Relaxed structures from a DFT study of the recoil ejection of Cl from the surface of initially bare Si(100), with buckled dimers (p(2×2)), then modified (added HCl: 0.8 per nm²)

They can include metastable forms, forms that only their symmetry keeps from distorting, and reference structures, such as a clean host or a free molecule. Many lattices were held, and may come from another functional. Learned potentials proposed many of the starting structures, and made any amorphous part.

A slab (1 Cl, 17 H and 56 Si atoms), relaxed in r2SCAN with the first 32 atoms held:
74
Lattice="10.8715 0 0 0 10.8715 0 0 0 24.8" pbc="T T F"
H 0.814 0.797 2.007
H 6.227 0.815 2
H 1.92 1.904 2.007
H 7.338 1.927 2
H 3.515 3.532 2.007
H 8.969 3.509 2
H 4.622 4.638 2.007
H 10.08 4.62 2
H 6.25 6.233 2.007
H 0.791 6.251 2
H 7.356 7.339 2.007
H 1.903 7.362 2
H 3.533 8.945 2
H 8.951 8.968 2.007
H 4.644 10.056 2
H 10.057 10.074 2.007
Si 0 0 2.929
Si 5.436 0 2.929
Si 2.718 2.718 2.929
Si 8.154 2.718 2.929
Si 0 5.436 2.929
Si 5.436 5.436 2.929
Si 2.718 8.154 2.929
Si 8.154 8.154 2.929
Si 4.077 1.359 4.287
Si 9.513 1.359 4.287
Si 1.359 4.077 4.287
Si 6.795 4.077 4.287
Si 4.077 6.795 4.287
Si 9.513 6.795 4.287
Si 1.359 9.513 4.287
Si 6.795 9.513 4.287
Si 8.143 0.01 5.646
Si 5.473 2.676 5.646
Si 10.828 2.762 5.638
Si 2.708 5.446 5.646
Si 8.162 5.428 5.647
Si 0.042 8.116 5.646
Si 5.39 8.199 5.642
Si 2.736 10.853 5.641
Si 1.343 1.376 6.885
Si 4.091 4.056 6.916
Si 6.77 6.82 6.905
Si 9.535 9.5 6.915
Si 6.808 1.334 7.094
Si 9.494 4.095 7.095
Si 1.383 6.782 7.094
Si 4.062 9.527 7.107
Si 2.728 2.685 8.221
Si 5.437 5.437 8.239
Si 8.153 8.154 8.236
Si 0.034 10.862 8.22
Si 5.44 -0.001 8.516
Si 8.142 2.721 8.493
Si 10.868 5.447 8.493
Si 2.718 8.15 8.516
Si 9.614 1.309 9.719
Si 1.407 3.975 9.719
Si 4.041 1.481 9.75
Si 6.648 4.073 9.768
Si 4.234 6.801 9.778
Si 9.514 6.942 9.765
Si 6.788 9.354 9.777
Si 1.235 9.548 9.75
Si 3.476 4.723 10.498
Si 7.456 6.131 10.503
Si 8.867 10.111 10.498
Si 2.256 0.461 10.908
Si 0.553 2.164 10.965
Si 5.003 3.12 11.195
Si 5.886 7.703 11.233
Si 10.468 8.584 11.196
H 0.175 2.543 12.355
Cl 2.785 10.803 12.846
